Relaxed surfaces of Hf8N5Al2Cd2 (P3m1)

Miller indices refer to the conventional cell with roughly a = 3.2 Å, c = 29.2 Å. A slab's termination, or an adsorbate's site, needn't be the most stable one. Unless it was free, the lattice is the bulk crystal's, which may come from another functional.

A (0001) slab (2 Al, 2 Cd, 8 Hf and 5 N atoms), relaxed in PBEsol with the first 11 atoms held:
17
Lattice="3.1763 0 0 -1.5882 2.7508 0 0 0 41.7301" pbc="T T F"
Hf 0 1.834 12.445
N 0 0 13.795
Hf 1.588 0.917 15.126
N 0 1.834 16.382
Hf 0 0 17.656
Al 1.588 0.917 19.932
Hf 0 0 22.212
N 0 1.834 23.474
Hf 1.588 0.917 24.733
Al 0 0 27.011
Hf 1.588 0.917 29.292
Cd 0 1.834 7.503
Hf 0 0 9.937
N 1.588 0.917 11.181
N 0 1.834 30.556
Hf 0 0 31.791
Cd 1.588 0.917 34.215
